Relaxed structures: Cmcm Ta3N5(001) on I41/a BaMoO4(101)

4 cells of Ta3N5(001) on 2 of BaMoO4(101), with [310] along [11-1]; the film is strained by +2.0% and −4.7% in the plane and +1.0% along its normal. The learned potential PET-MAD placed the film on the substrate, for up to three pairs of terminations. DFT then relaxed up to 6 Å on each side of the interface, with the rest of the substrate held and the rest of the film rigid, and the same atoms of each slab alone.

The interface (16 Ba, 16 Mo, 100 N, 64 O and 60 Ta atoms), relaxed in r2SCAN+rVV10:
256
Lattice="-2.7941 6.9035 0 -8.3823 -6.9035 0 0 0 60.48" pbc="T T F"
O -6.643 -0.126 7.563
O -1.054 -0.126 7.563
Ba -8.302 1.938 7.686
Ba -2.713 1.938 7.686
O -4.992 -2.453 7.861
O -2.198 4.451 7.861
O -7.763 -3.674 8.433
O -4.969 3.23 8.433
Mo -5.535 -0.971 8.635
Mo -2.741 5.932 8.635
O -9.715 0.104 8.897
O -4.127 0.104 8.897
O -6.934 1.824 9.884
O -1.345 1.824 9.884
Mo -8.382 -3.924 10.053
Mo -5.588 2.98 10.053
O -6.283 -1.331 10.213
O -3.488 5.572 10.213
O -9.041 -2.472 10.828
O -3.452 -2.472 10.828
O -7.056 -4.539 11.06
O -4.262 2.365 11.06
Ba -8.377 0.085 11.326
Ba -2.789 0.085 11.326
Ba -5.588 -2.768 12.598
Ba -2.794 4.136 12.598
O -6.887 1.877 12.841
O -1.299 1.877 12.841
O -10.484 -0.184 13.09
O -4.896 -0.184 13.09
O -7.69 -1.255 13.564
O -2.102 -1.255 13.564
Mo -8.382 -5.654 13.875
Mo -5.588 1.249 13.875
O -7.084 -4.467 14.107
O -4.29 2.437 14.107
O -9.681 -2.825 14.922
O -4.093 -2.825 14.922
Mo -8.382 -1.637 15.153
Mo -2.794 -1.637 15.153
O -6.28 0.867 15.465
O -0.692 0.867 15.465
O -9.074 -0.204 15.939
O -3.486 -0.204 15.939
O -7.084 -2.265 16.188
O -4.29 4.639 16.188
Ba -5.588 -4.524 16.43
Ba -2.794 2.38 16.43
Ba -5.588 -0.506 17.708
Ba -2.794 6.397 17.708
O -9.681 -2.765 17.951
O -4.093 -2.765 17.951
O -7.69 -4.826 18.2
O -4.896 2.078 18.2
O -7.69 1.007 18.674
O -2.102 1.007 18.674
Mo -8.382 -3.393 18.986
Mo -5.588 3.511 18.986
O -7.084 -2.205 19.217
O -4.29 4.699 19.217
O -9.681 -0.563 20.032
O -4.093 -0.563 20.032
Mo -8.382 0.625 20.263
Mo -2.794 0.625 20.263
O -9.074 -3.775 20.575
O -6.28 3.129 20.575
O -6.28 -4.846 21.049
O -3.486 2.058 21.049
O -7.084 -0.003 21.298
O -1.496 -0.003 21.298
Ba -5.588 -2.262 21.541
Ba -2.794 4.642 21.541
Ba -5.545 1.738 22.77
Ba -8.289 -5.214 22.944
O -4.109 -0.515 22.874
O -5.024 4.271 22.921
O -9.585 -0.637 23.238
O -4.904 -3.797 23.689
O -7.717 -2.703 23.741
Mo -2.684 -1.14 23.772
O -1.069 -0.404 23.942
O -6.949 -0.099 24.147
Mo -8.322 -1.161 24.346
O -3.223 1.115 24.716
O -1.944 3.665 24.939
O -6.938 -5.089 25.177
Mo -5.504 -4.119 25.328
O -3.111 -1.592 25.399
Mo -2.533 2.293 25.881
O -8.788 -1 26.108
Ba -5.252 0.082 26.21
O -7.136 1.818 26.168
O -5.679 -2.558 26.278
O -1.054 1.253 26.266
O -4.369 2.839 26.252
Ba -3.258 5.55 26.403
N -2.542 2.55 27.904
Ta -8.694 -0.622 28.219
Ta -5.271 -2.464 28.324
N -6.715 -1.027 28.282
N -10.264 0.658 28.254
Ta -0.997 1.21 28.335
Ta -4.62 2.867 28.263
N -6.071 4.192 28.266
N -9.62 -2.118 28.687
N -1.861 -0.364 28.718
N -5.314 1.243 28.706
N -6.015 -4.013 28.81
Ta -6.883 -5.204 30.043
Ta -2.691 -1.639 29.986
Ta -6.172 0.016 29.993
N -4.017 3.768 30.023
N -8.975 -4.792 30.08
N -4.75 -1.438 30.088
N -8.254 0.249 30.063
Ta -1.966 3.637 30.064
N -9.675 -2.108 31.441
N -1.996 -0.398 31.444
N -5.494 1.314 31.444
N -6.182 -3.884 31.457
N -6.729 -0.985 31.892
N -10.24 0.738 31.897
N -2.545 2.497 31.902
N -6.018 4.209 31.87
Ta -5.217 -2.322 32.052
Ta -8.685 -0.551 32.08
Ta -1.054 1.157 32.068
Ta -4.537 2.864 32.053
Ta -6.635 -4.619 33.293
Ta -2.444 -1.167 33.293
Ta -5.937 0.559 33.293
Ta -1.745 4.011 33.293
N -8.615 -4.233 33.434
N -4.424 -0.781 33.434
N -7.916 0.944 33.434
N -3.725 4.396 33.434
N -5.706 -3.048 33.903
N -9.199 -1.322 33.903
N -1.515 0.404 33.903
N -5.008 2.129 33.903
N -7.086 -5.494 35.261
N -2.895 -2.042 35.261
Ta -4.934 -1.774 35.261
N -6.387 -0.316 35.261
Ta -8.426 -0.048 35.261
Ta -0.743 1.678 35.261
N -2.196 3.135 35.261
Ta -4.235 3.404 35.261
N -5.709 -3.047 36.617
N -9.202 -1.321 36.617
N -1.518 0.405 36.617
N -5.011 2.13 36.617
N -8.615 -4.231 37.087
N -4.424 -0.78 37.087
N -7.917 0.946 37.087
N -3.725 4.398 37.087
Ta -6.638 -4.618 37.226
Ta -2.447 -1.166 37.226
Ta -5.939 0.56 37.226
Ta -1.748 4.011 37.226
Ta -5.226 -2.313 38.481
Ta -8.719 -0.587 38.481
Ta -1.035 1.139 38.481
Ta -4.528 2.865 38.481
N -6.741 -0.973 38.62
N -10.234 0.753 38.62
N -2.55 2.479 38.62
N -6.043 4.205 38.62
N -6.163 -3.88 39.09
N -9.656 -2.154 39.09
N -1.972 -0.428 39.09
N -5.465 1.298 39.09
Ta -6.934 -5.155 40.446
N -8.97 -4.889 40.448
Ta -2.742 -1.703 40.446
N -4.778 -1.437 40.448
Ta -6.235 0.022 40.446
N -8.271 0.289 40.448
Ta -2.044 3.474 40.446
N -4.08 3.74 40.448
N -6.16 -3.882 41.804
N -9.652 -2.156 41.804
N -1.969 -0.43 41.804
N -5.461 1.296 41.804
N -6.741 -0.971 42.275
N -10.233 0.754 42.275
N -2.55 2.48 42.275
N -6.042 4.206 42.275
Ta -5.23 -2.311 42.414
Ta -8.722 -0.585 42.414
Ta -1.038 1.141 42.414
Ta -4.531 2.867 42.414
Ta -6.635 -4.619 43.668
Ta -2.444 -1.167 43.668
Ta -5.937 0.559 43.668
Ta -1.745 4.011 43.668
N -8.615 -4.233 43.809
N -4.424 -0.781 43.809
N -7.916 0.944 43.809
N -3.725 4.396 43.809
N -5.706 -3.048 44.278
N -9.199 -1.322 44.278
N -1.515 0.404 44.278
N -5.008 2.129 44.278
N -7.086 -5.494 45.636
N -2.895 -2.042 45.636
Ta -4.934 -1.774 45.636
N -6.387 -0.316 45.636
Ta -8.426 -0.048 45.636
Ta -0.743 1.678 45.636
N -2.196 3.135 45.636
Ta -4.235 3.404 45.636
N -5.709 -3.047 46.992
N -9.202 -1.321 46.992
N -1.518 0.405 46.992
N -5.011 2.13 46.992
N -8.615 -4.231 47.462
N -4.424 -0.78 47.462
N -7.917 0.946 47.462
N -3.725 4.398 47.462
Ta -6.638 -4.618 47.601
Ta -2.447 -1.166 47.601
Ta -5.939 0.56 47.601
Ta -1.748 4.011 47.601
Ta -5.222 -2.309 48.837
Ta -8.714 -0.583 48.837
Ta -1.03 1.142 48.837
Ta -4.523 2.868 48.837
N -6.73 -0.956 49.022
N -10.223 0.77 49.022
N -2.539 2.496 49.022
N -6.031 4.222 49.022
N -6.17 -3.863 49.441
N -9.662 -2.137 49.441
N -1.978 -0.411 49.441
N -5.471 1.315 49.441
N -8.936 -4.841 50.838
N -4.745 -1.39 50.838
N -8.238 0.336 50.838
N -4.047 3.788 50.838
Ta -6.866 -5.076 50.938
Ta -2.674 -1.624 50.938
Ta -6.167 0.101 50.938
Ta -1.976 3.553 50.938
N -6.017 -3.79 52.073
N -9.509 -2.064 52.073
N -1.826 -0.339 52.073
N -5.318 1.387 52.073
Ta -5.19 -2.252 52.548
Ta -8.682 -0.527 52.548
Ta -0.998 1.199 52.548
Ta -4.491 2.925 52.548
N -6.712 -0.928 52.798
N -10.205 0.798 52.798
N -2.521 2.524 52.798
N -6.013 4.25 52.798

The strained slab of Cmcm Ta3N5(001) alone (100 N and 60 Ta atoms), relaxed in r2SCAN+rVV10:
160
Lattice="-2.7941 6.9035 0 -8.3823 -6.9035 0 0 0 38.4" pbc="T T F"
N -7.392 -6.071 6.873
N -3.201 -2.618 6.873
N -6.694 -0.893 6.873
N -2.503 2.559 6.873
Ta -5.171 -2.204 7.089
Ta -8.663 -0.478 7.089
Ta -0.979 1.248 7.089
Ta -4.472 2.974 7.089
N -6 -3.76 7.536
N -9.493 -2.034 7.536
N -1.809 -0.309 7.536
N -5.301 1.417 7.536
Ta -6.829 -5.006 8.726
Ta -2.638 -1.555 8.726
Ta -6.131 0.171 8.727
Ta -1.939 3.623 8.726
N -8.919 -4.802 8.797
N -4.728 -1.35 8.797
N -8.22 0.376 8.797
N -4.029 3.828 8.797
N -6.151 -3.812 10.209
N -9.644 -2.086 10.209
N -1.96 -0.36 10.209
N -5.453 1.366 10.209
N -7.411 -6.097 10.626
N -3.22 -2.645 10.626
N -6.713 -0.919 10.626
N -2.521 2.532 10.626
Ta -5.204 -2.247 10.827
Ta -8.696 -0.521 10.826
Ta -1.013 1.204 10.826
Ta -4.505 2.931 10.827
Ta -6.616 -4.57 12.046
Ta -2.425 -1.119 12.046
Ta -5.917 0.607 12.046
Ta -1.726 4.059 12.046
N -8.596 -4.185 12.188
N -4.404 -0.733 12.188
N -7.897 0.993 12.188
N -3.706 4.445 12.188
N -5.687 -3 12.657
N -9.18 -1.274 12.657
N -1.496 0.452 12.657
N -4.988 2.178 12.657
N -7.067 -5.446 14.015
N -2.876 -1.994 14.015
Ta -4.915 -1.726 14.015
N -6.368 -0.268 14.015
Ta -8.407 0 14.015
Ta -0.723 1.726 14.015
N -2.177 3.184 14.015
Ta -4.216 3.452 14.015
N -5.69 -2.999 15.371
N -9.182 -1.273 15.371
N -1.499 0.453 15.371
N -4.991 2.179 15.371
N -8.596 -4.183 15.841
N -4.405 -0.731 15.841
N -7.897 0.995 15.841
N -3.706 4.446 15.841
Ta -6.619 -4.57 15.98
Ta -2.428 -1.118 15.98
Ta -5.92 0.608 15.98
Ta -1.729 4.06 15.98
Ta -5.207 -2.265 17.234
Ta -8.7 -0.539 17.234
Ta -1.016 1.187 17.234
Ta -4.509 2.913 17.234
N -7.42 -6.102 17.374
N -3.229 -2.65 17.374
N -6.722 -0.924 17.374
N -2.531 2.528 17.374
N -6.144 -3.831 17.844
N -9.637 -2.105 17.844
N -1.953 -0.379 17.844
N -5.445 1.347 17.844
Ta -6.914 -5.107 19.2
N -8.95 -4.841 19.201
Ta -2.723 -1.655 19.2
N -4.759 -1.389 19.201
Ta -6.216 0.071 19.2
N -8.252 0.337 19.201
Ta -2.025 3.523 19.2
N -4.061 3.789 19.201
N -6.141 -3.833 20.558
N -9.633 -2.107 20.558
N -1.949 -0.381 20.558
N -5.442 1.344 20.558
N -7.42 -6.101 21.029
N -3.229 -2.649 21.029
N -6.722 -0.923 21.029
N -2.53 2.529 21.029
Ta -5.21 -2.263 21.168
Ta -8.703 -0.537 21.168
Ta -1.019 1.189 21.168
Ta -4.512 2.915 21.168
Ta -6.616 -4.57 22.421
Ta -2.425 -1.119 22.421
Ta -5.917 0.607 22.421
Ta -1.726 4.059 22.421
N -8.596 -4.185 22.563
N -4.404 -0.733 22.563
N -7.897 0.993 22.563
N -3.706 4.445 22.563
N -5.687 -3 23.032
N -9.18 -1.274 23.032
N -1.496 0.452 23.032
N -4.988 2.178 23.032
N -7.067 -5.446 24.39
N -2.876 -1.994 24.39
Ta -4.915 -1.726 24.39
N -6.368 -0.268 24.39
Ta -8.407 0 24.39
Ta -0.723 1.726 24.39
N -2.177 3.184 24.39
Ta -4.216 3.452 24.39
N -5.69 -2.999 25.746
N -9.182 -1.273 25.746
N -1.499 0.453 25.746
N -4.991 2.179 25.746
N -8.596 -4.183 26.216
N -4.405 -0.731 26.216
N -7.897 0.995 26.216
N -3.706 4.446 26.216
Ta -6.619 -4.57 26.355
Ta -2.428 -1.118 26.355
Ta -5.92 0.608 26.355
Ta -1.729 4.06 26.355
Ta -5.202 -2.261 27.59
Ta -8.695 -0.535 27.59
Ta -1.011 1.191 27.59
Ta -4.504 2.917 27.59
N -7.409 -6.085 27.775
N -3.218 -2.633 27.775
N -6.711 -0.907 27.775
N -2.519 2.545 27.775
N -6.15 -3.815 28.194
N -9.643 -2.089 28.194
N -1.959 -0.363 28.194
N -5.452 1.363 28.194
N -8.917 -4.793 29.592
N -4.726 -1.341 29.592
N -8.219 0.384 29.592
N -4.027 3.836 29.592
Ta -6.846 -5.028 29.692
Ta -2.655 -1.576 29.692
Ta -6.148 0.15 29.692
Ta -1.957 3.602 29.692
N -5.998 -3.742 30.826
N -9.49 -2.016 30.826
N -1.807 -0.29 30.826
N -5.299 1.436 30.826
Ta -5.17 -2.204 31.302
Ta -8.663 -0.478 31.302
Ta -0.979 1.248 31.302
Ta -4.472 2.973 31.302
N -7.391 -6.057 31.552
N -3.2 -2.605 31.552
N -6.693 -0.879 31.552
N -2.502 2.572 31.552
